Relaxed structures from a DFT study of chain-C6 adsorbed on Al/Ni-terminated NiAl(110)

They can include metastable forms and reference structures, such as a clean host or a free molecule. Learned potentials proposed many of the starting structures, and made any amorphous part.

A slab (Al32C6Ni32), relaxed in rev-vdW-DF2 with the first 32 atoms held:
70
Lattice="9.9787 0 0 -3.3262 9.408 0 0 0 22.5" pbc="T T F"
Ni 0 0 6
Al 2.495 0 6
Ni 4.989 0 6
Al 7.484 0 6
Al -0.832 2.352 6
Ni 1.663 2.352 6
Al 4.158 2.352 6
Ni 6.652 2.352 6
Ni -1.663 4.704 6
Al 0.832 4.704 6
Ni 3.326 4.704 6
Al 5.821 4.704 6
Al -2.495 7.056 6
Ni 0 7.056 6
Al 2.495 7.056 6
Ni 4.989 7.056 6
Al 0.832 1.176 8.037
Ni 3.326 1.176 8.037
Al 5.821 1.176 8.037
Ni 8.316 1.176 8.037
Ni 0 3.528 8.037
Al 2.495 3.528 8.037
Ni 4.989 3.528 8.037
Al 7.484 3.528 8.037
Al -0.832 5.88 8.037
Ni 1.663 5.88 8.037
Al 4.158 5.88 8.037
Ni 6.653 5.88 8.037
Ni -1.663 8.232 8.037
Al 0.832 8.232 8.037
Ni 3.326 8.232 8.037
Al 5.821 8.232 8.037
Ni 0 0 10.019
Al 7.487 0.022 10.027
Ni 1.68 2.322 10.028
Al -0.832 2.353 10.037
Ni -1.663 4.704 10.009
Al 0.826 4.687 10.032
Al 5.826 4.721 10.032
Al -2.495 7.054 10.037
Ni 4.972 7.086 10.028
Al -0.835 9.386 10.026
Ni 4.989 0 10.11
Al 4.161 2.347 10.098
Ni 6.626 2.363 10.058
Ni 3.326 4.704 10.124
Ni 0.026 7.045 10.058
Al 2.492 7.061 10.097
Ni 8.322 1.213 11.965
Ni 0 3.489 11.971
Ni 6.652 5.92 11.972
Ni -1.671 8.195 11.965
Ni 3.202 0.993 12.067
Al 2.477 3.414 12.123
Ni 5.092 3.721 12.055
Ni 1.56 5.687 12.055
Al 4.175 5.994 12.123
Ni 3.449 8.416 12.068
Al 0.789 1.145 12.176
Al 5.854 1.234 12.185
Al 7.532 3.563 12.159
Al -0.88 5.845 12.159
Al 0.798 8.175 12.184
Al 5.863 8.263 12.176
C 4.334 2.139 13.154
C 2.317 7.269 13.154
C 3.997 3.109 14.003
C 2.649 6.297 14.002
C 3.54 4.095 14.72
C 3.102 5.31 14.721

A slab (Al32C6Ni32), relaxed in rev-vdW-DF2 with the first 32 atoms held:
70
Lattice="9.9787 0 0 -3.3262 9.408 0 0 0 22.5" pbc="T T F"
Ni 0 0 6
Al 2.495 0 6
Ni 4.989 0 6
Al 7.484 0 6
Al -0.832 2.352 6
Ni 1.663 2.352 6
Al 4.158 2.352 6
Ni 6.652 2.352 6
Ni -1.663 4.704 6
Al 0.832 4.704 6
Ni 3.326 4.704 6
Al 5.821 4.704 6
Al -2.495 7.056 6
Ni 0 7.056 6
Al 2.495 7.056 6
Ni 4.989 7.056 6
Al 0.832 1.176 8.037
Ni 3.326 1.176 8.037
Al 5.821 1.176 8.037
Ni 8.316 1.176 8.037
Ni 0 3.528 8.037
Al 2.495 3.528 8.037
Ni 4.989 3.528 8.037
Al 7.484 3.528 8.037
Al -0.832 5.88 8.037
Ni 1.663 5.88 8.037
Al 4.158 5.88 8.037
Ni 6.653 5.88 8.037
Ni -1.663 8.232 8.037
Al 0.832 8.232 8.037
Ni 3.326 8.232 8.037
Al 5.821 8.232 8.037
Al 5.821 4.704 9.943
Al 7.485 0 10.016
Al 4.153 2.315 10.05
Ni 1.672 2.362 10.049
Al 0.832 4.703 10.023
Ni -0.007 7.045 10.049
Al 2.495 0 10.072
Ni 9.963 0.011 10.051
Al -0.829 2.371 10.052
Ni 6.662 2.358 10.126
Ni 3.348 4.698 10.11
Ni 8.295 4.708 10.112
Al 2.494 7.036 10.051
Ni 4.981 7.05 10.125
Al -2.488 7.092 10.05
Ni 1.68 9.397 10.051
Ni 5.008 3.666 11.857
Ni 6.631 5.741 11.858
Ni 8.302 1.188 11.956
Ni 0.027 3.566 11.993
Ni 1.639 5.841 11.992
Ni 3.343 8.219 11.956
Ni 3.254 1.095 12.108
Al 5.842 1.087 12.147
Al 0.79 1.222 12.149
Al 2.476 3.508 12.145
Al -0.811 5.899 12.145
Al 0.877 8.185 12.149
Ni -1.587 8.311 12.108
Al 5.803 8.319 12.146
Al 7.603 3.46 12.437
Al 4.04 5.947 12.439
C 4.258 2.118 13.281
C 7.388 7.287 13.281
C 6.022 3.997 13.736
C 5.623 5.41 13.737
C 5.068 2.997 13.778
C 6.577 6.41 13.779

A slab (Al32C6Ni32), relaxed in rev-vdW-DF2 with the first 32 atoms held:
70
Lattice="9.9787 0 0 -3.3262 9.408 0 0 0 22.5" pbc="T T F"
Ni 0 0 6
Al 2.495 0 6
Ni 4.989 0 6
Al 7.484 0 6
Al -0.832 2.352 6
Ni 1.663 2.352 6
Al 4.158 2.352 6
Ni 6.652 2.352 6
Ni -1.663 4.704 6
Al 0.832 4.704 6
Ni 3.326 4.704 6
Al 5.821 4.704 6
Al -2.495 7.056 6
Ni 0 7.056 6
Al 2.495 7.056 6
Ni 4.989 7.056 6
Al 0.832 1.176 8.037
Ni 3.326 1.176 8.037
Al 5.821 1.176 8.037
Ni 8.316 1.176 8.037
Ni 0 3.528 8.037
Al 2.495 3.528 8.037
Ni 4.989 3.528 8.037
Al 7.484 3.528 8.037
Al -0.832 5.88 8.037
Ni 1.663 5.88 8.037
Al 4.158 5.88 8.037
Ni 6.653 5.88 8.037
Ni -1.663 8.232 8.037
Al 0.832 8.232 8.037
Ni 3.326 8.232 8.037
Al 5.821 8.232 8.037
Al -0.833 2.354 10.032
Al 4.156 2.353 10.008
Ni 6.668 2.379 10.047
Al 0.825 4.709 10.041
Al 2.492 7.056 10.032
Ni 1.643 9.385 10.047
Al 4.163 9.405 10.044
Ni 0.017 0.004 10.065
Ni 1.644 2.317 10.05
Ni 3.353 4.734 10.05
Al 5.829 4.717 10.062
Ni 8.303 4.709 10.06
Ni 4.991 7.039 10.065
Ni -0.009 7.066 10.06
Al 7.483 7.057 10.13
Al -0.841 9.396 10.062
Ni 3.42 1.231 11.973
Ni 8.326 1.188 11.972
Ni 4.969 3.422 11.973
Ni -0.006 3.522 11.972
Ni 1.667 5.887 11.972
Ni 3.318 8.218 11.972
Al 5.886 1.13 12.104
Al 2.445 3.563 12.061
Al 5.798 8.248 12.139
Al 0.782 1.2 12.191
Al 7.526 3.514 12.162
Ni 6.64 5.848 12.16
Al -0.821 5.873 12.166
Al 4.118 5.919 12.192
Al 0.859 8.197 12.162
Ni -1.637 8.255 12.16
C 2.34 0.117 13.377
C 5.658 4.811 13.378
C 2.951 0.991 14.135
C 5.039 3.944 14.135
C 3.599 1.968 14.743
C 4.334 3.007 14.743

A slab (Al32C6Ni32), relaxed in rev-vdW-DF2 with the first 32 atoms held:
70
Lattice="9.9787 0 0 -3.3262 9.408 0 0 0 22.5" pbc="T T F"
Ni 0 0 6
Al 2.495 0 6
Ni 4.989 0 6
Al 7.484 0 6
Al -0.832 2.352 6
Ni 1.663 2.352 6
Al 4.158 2.352 6
Ni 6.652 2.352 6
Ni -1.663 4.704 6
Al 0.832 4.704 6
Ni 3.326 4.704 6
Al 5.821 4.704 6
Al -2.495 7.056 6
Ni 0 7.056 6
Al 2.495 7.056 6
Ni 4.989 7.056 6
Al 0.832 1.176 8.037
Ni 3.326 1.176 8.037
Al 5.821 1.176 8.037
Ni 8.316 1.176 8.037
Ni 0 3.528 8.037
Al 2.495 3.528 8.037
Ni 4.989 3.528 8.037
Al 7.484 3.528 8.037
Al -0.832 5.88 8.037
Ni 1.663 5.88 8.037
Al 4.158 5.88 8.037
Ni 6.653 5.88 8.037
Ni -1.663 8.232 8.037
Al 0.832 8.232 8.037
Ni 3.326 8.232 8.037
Al 5.821 8.232 8.037
Al 5.822 4.693 9.899
Al 4.117 2.324 10.034
Ni 1.65 2.373 10.046
Al 9.13 2.356 10.039
Al 0.833 4.721 10.02
Al 2.5 7.066 10.049
Al 4.145 9.4 10.017
Al 2.495 0.019 10.078
Ni 6.65 2.362 10.094
Ni -1.645 4.715 10.116
Ni 3.322 4.725 10.106
Ni -0.008 7.036 10.095
Ni 5.001 7.042 10.121
Al -2.47 7.087 10.105
Ni 1.653 9.4 10.052
Ni 6.624 9.399 10.068
Ni 5.103 3.568 11.789
Ni 6.443 5.746 11.826
Ni 0.018 3.546 11.925
Ni 8.273 1.141 11.96
Ni 1.683 5.891 11.973
Ni 3.301 8.283 11.985
Al 0.76 1.247 12.148
Al 5.792 1.167 12.145
Ni -1.584 8.424 12.131
Ni 3.262 1.138 12.17
Al 2.429 3.55 12.161
Al 0.848 8.226 12.198
Al 5.761 8.297 12.229
Al -0.741 5.88 12.31
Al 7.623 3.402 12.427
Al 4.047 6.007 12.452
C 7.239 7.207 13.05
C 3.975 2.486 13.287
C 7.56 5.951 13.513
C 6.742 4.77 13.644
C 4.593 3.545 13.726
C 5.267 4.762 13.656

A slab (Al32C6Ni32), relaxed in rev-vdW-DF2 with the first 32 atoms held:
70
Lattice="9.9787 0 0 -3.3262 9.408 0 0 0 22.5" pbc="T T F"
Ni 0 0 6
Al 2.495 0 6
Ni 4.989 0 6
Al 7.484 0 6
Al -0.832 2.352 6
Ni 1.663 2.352 6
Al 4.158 2.352 6
Ni 6.652 2.352 6
Ni -1.663 4.704 6
Al 0.832 4.704 6
Ni 3.326 4.704 6
Al 5.821 4.704 6
Al -2.495 7.056 6
Ni 0 7.056 6
Al 2.495 7.056 6
Ni 4.989 7.056 6
Al 0.832 1.176 8.037
Ni 3.326 1.176 8.037
Al 5.821 1.176 8.037
Ni 8.316 1.176 8.037
Ni 0 3.528 8.037
Al 2.495 3.528 8.037
Ni 4.989 3.528 8.037
Al 7.484 3.528 8.037
Al -0.832 5.88 8.037
Ni 1.663 5.88 8.037
Al 4.158 5.88 8.037
Ni 6.653 5.88 8.037
Ni -1.663 8.232 8.037
Al 0.832 8.232 8.037
Ni 3.326 8.232 8.037
Al 5.821 8.232 8.037
Ni 0.019 0.017 10.041
Al 7.501 0.001 10.049
Al 4.173 2.34 10.003
Al -0.831 2.357 10.007
Al 0.825 4.696 10.037
Ni 8.297 4.685 10.038
Al 2.507 7.036 9.998
Ni 0.014 7.056 10.037
Ni 1.674 2.32 10.065
Ni 6.643 2.37 10.135
Ni 3.354 4.703 10.089
Al 5.825 4.71 10.094
Ni 4.995 7.034 10.053
Al -2.482 7.066 10.069
Al -0.82 9.387 10.074
Ni 1.675 9.396 10.115
Ni 3.334 8.145 11.928
Ni 8.357 1.255 11.971
Ni 3.27 1.371 11.979
Ni -0.067 3.509 11.966
Ni 4.742 3.455 12.024
Ni 1.7 5.889 11.953
Al 2.326 3.602 12.145
Al -0.775 5.851 12.133
Ni 6.768 6.048 12.127
Al 0.876 8.127 12.132
Ni -1.712 8.18 12.124
Al 5.787 8.304 12.147
Al 5.973 1.033 12.22
Al 0.797 1.182 12.157
Al 7.48 3.585 12.181
Al 4.197 5.909 12.207
C 5.867 4.801 13.169
C -0.624 9.151 13.286
C 3.602 0.506 13.822
C 4.64 1.415 13.764
C 5.498 3.762 13.929
C 4.775 2.72 14.228
